Relaxed surfaces of MnMoO4 (P2/c)

Miller indices refer to the conventional cell with roughly a = 4.7 Å, b = 5.7 Å, c = 5.0 Å, beta = 90.6°. A slab's termination, or an adsorbate's site, needn't be the most stable one. Unless it was free, the lattice is the bulk crystal's, which may come from another functional.

A (010) slab (8 Mn, 8 Mo and 32 O atoms), relaxed in r2SCAN+U:
48
Lattice="4.9584 0 0 0.1037 9.6055 0 0 0 24.6769" pbc="T T F"
O 4.61 1.275 7.277
O 2.879 3.528 7.277
O 4.662 6.077 7.277
O 2.931 8.331 7.277
Mn 1.24 0 7.82
Mn 1.291 4.803 7.819
Mo 3.745 2.401 8.322
Mo 3.797 7.204 8.322
O 2.275 1.352 8.875
O 0.256 3.451 8.875
O 2.326 6.154 8.875
O 0.308 8.254 8.875
O 4.736 1.371 10.039
O 2.753 3.432 10.039
O 4.788 6.174 10.039
O 2.805 8.234 10.039
Mo 1.266 2.401 10.55
Mo 1.317 7.204 10.55
Mn 3.719 0 11.24
Mn 3.771 4.803 11.24
O 1.999 1.199 11.637
O 0.532 3.604 11.637
O 2.051 6.002 11.637
O 0.584 8.407 11.637
O 4.479 1.199 13.04
O 3.011 3.604 13.04
O 4.531 6.002 13.04
O 3.063 8.407 13.04
Mn 1.24 0 13.437
Mn 1.291 4.803 13.437
Mo 3.745 2.401 14.127
Mo 3.797 7.204 14.127
O 2.257 1.371 14.638
O 0.274 3.432 14.638
O 2.309 6.174 14.638
O 0.326 8.234 14.638
O 4.754 1.352 15.802
O 2.736 3.451 15.802
O 4.806 6.154 15.802
O 2.787 8.254 15.802
Mo 1.266 2.401 16.355
Mo 1.317 7.204 16.355
Mn 3.719 0 16.857
Mn 3.771 4.803 16.857
O 2.131 1.275 17.4
O 0.4 3.528 17.399
O 2.183 6.077 17.399
O 0.452 8.331 17.4

A (110) slab (12 Mn, 12 Mo and 48 O atoms), relaxed in r2SCAN+U:
72
Lattice="4.9584 0 0 0.1037 15.0063 0 0 0 24.8438" pbc="T T F"
O 1.376 0.597 6.347
O 1.775 6.175 6.895
O 0.959 9.108 6.915
O 1.865 12.817 7.039
Mn 1.352 11.008 7.605
Mo 1.302 14.443 7.57
Mo 1.038 7.554 7.756
Mn 1.767 4.437 7.892
O 4.542 14.236 7.943
O 3.055 2.907 8.118
O 4.386 6.98 8.133
O 3.124 10.255 8.341
O 1.971 0.025 9.138
O 0.305 3.986 9.247
O 1.894 7.749 9.316
O 0.365 11.357 9.437
Mo 3.768 2.868 9.724
Mn 3.796 14.107 9.829
O 4.512 1.292 9.931
O 2.661 4.945 9.887
Mo 3.766 10.436 9.949
Mn 3.65 6.8 10.049
O 2.844 12.294 10.208
O 4.457 8.802 10.292
O 2.253 2.644 10.8
O 0.479 6.174 11.027
O 0.576 13.625 10.989
Mn 1.272 0.747 11.072
Mo 1.235 4.572 11.122
O 2.238 10.139 11.081
Mo 1.301 12.031 11.333
Mn 1.243 8.383 11.363
O 4.689 3.557 11.564
O 3.075 14.758 11.846
O 4.753 11.057 11.852
O 2.947 7.305 12.088
O 2.062 4.624 12.706
O 0.255 0.872 12.941
O 2.036 12.177 12.947
O 0.32 8.371 13.229
Mn 3.765 3.545 13.43
Mo 3.811 14.905 13.46
O 2.771 1.79 13.713
Mo 3.773 7.357 13.672
Mn 3.735 11.182 13.721
O 4.53 5.754 13.767
O 4.535 13.311 13.804
O 2.755 9.285 13.993
O 0.552 3.126 14.501
O 2.267 14.642 14.586
Mn 1.359 5.129 14.745
Mo 1.242 1.492 14.845
O 2.347 6.984 14.906
O 0.496 10.637 14.861
Mn 1.315 12.829 14.964
Mo 1.24 9.061 15.069
O 4.643 0.572 15.357
O 3.115 4.179 15.477
O 4.703 7.943 15.547
O 3.036 11.904 15.656
O 1.884 1.675 16.453
O 0.623 4.948 16.661
O 1.953 9.022 16.675
O 0.569 12.699 16.85
Mn 3.241 7.492 16.901
Mo 3.97 4.375 17.037
Mn 3.656 0.92 17.189
Mo 3.809 12.493 17.223
O 3.246 14.118 17.755
O 4.049 2.82 17.879
O 3.234 5.754 17.899
O 3.632 11.331 18.446

A (11-1) slab (16 Mn, 16 Mo and 64 O atoms), relaxed in r2SCAN+U:
96
Lattice="7.6037 0 0 1.2046 12.1496 0 0 0 27.4394" pbc="T T F"
O 2.115 3.047 7.768
O 6.52 9.122 7.768
O 7.884 4.806 8.262
O 4.684 10.881 8.262
O 5.256 5.328 8.563
O 2.056 11.403 8.563
O 6.249 2.623 8.996
O 2.565 5.841 9.041
O 3.049 8.698 8.996
O 6.969 11.916 9.041
Mn 7.494 0.958 9.133
Mn 4.294 7.033 9.133
Mo 2.193 4.027 9.159
Mo 6.597 10.102 9.159
Mo 6.54 4.414 9.324
Mo 3.341 10.489 9.324
Mn 4.446 1.336 9.545
Mn 1.247 7.411 9.545
O 3.61 3.235 9.969
O 8.015 9.31 9.969
O 2.813 0.252 10.248
O 7.217 6.327 10.248
O 0.886 3.625 10.38
O 5.291 9.7 10.38
O 0.286 0.859 11.138
O 4.69 6.933 11.138
O 5.977 4.462 11.187
O 2.778 10.537 11.187
O 5.277 1.429 11.539
O 2.078 7.504 11.539
Mo 2.187 0.243 12.031
Mn 4.437 3.345 12.031
Mo 6.591 6.318 12.031
Mn 1.237 9.419 12.031
O 2.962 4.908 12.12
O 7.366 10.983 12.12
O 2.542 1.97 12.304
O 6.946 8.045 12.304
Mo 6.549 0.541 12.438
Mn 1.15 3.572 12.446
Mo 3.349 6.616 12.438
Mn 5.555 9.647 12.446
O 7.889 5.474 12.92
O 4.69 11.549 12.92
O 7.167 2.496 13.241
O 3.968 8.571 13.241
O 5.21 6.036 13.328
O 2.011 12.111 13.328
O 4.667 3.171 14.111
O 1.468 9.246 14.111
O 5.91 0.637 14.198
O 2.711 6.711 14.198
O 1.989 3.733 14.52
O 6.393 9.808 14.519
Mo 6.528 2.591 15.001
Mn 1.124 5.635 14.993
Mo 3.329 8.666 15.001
Mn 5.528 11.71 14.993
O 2.932 1.162 15.135
O 7.336 7.237 15.135
O 6.916 4.3 15.319
O 3.716 10.374 15.319
Mo 3.287 2.889 15.408
Mn 5.441 5.863 15.408
Mo 7.691 8.964 15.408
Mn 2.241 11.938 15.408
O 0.196 1.704 15.9
O 4.6 7.778 15.9
O 5.188 2.274 16.302
O 3.9 4.745 16.252
O 1.988 8.349 16.302
O 8.304 10.82 16.252
O 1.388 5.582 17.06
O 5.792 11.657 17.06
O 2.66 2.88 17.192
O 7.065 8.955 17.192
O 6.267 5.972 17.471
O 3.068 12.047 17.471
Mn 1.027 1.796 17.894
Mn 5.431 7.871 17.894
Mo 3.337 4.793 18.116
Mo 7.742 10.868 18.116
Mn 5.583 2.174 18.307
Mo 7.685 5.181 18.281
Mn 2.384 8.249 18.307
Mo 4.485 11.255 18.281
O 6.829 0.509 18.443
O 7.313 3.366 18.398
O 3.629 6.584 18.443
O 4.113 9.441 18.398
O 4.622 3.879 18.876
O 1.423 9.954 18.876
O 1.994 4.401 19.177
O 6.398 10.476 19.177
O 3.358 0.085 19.671
O 7.762 6.16 19.671
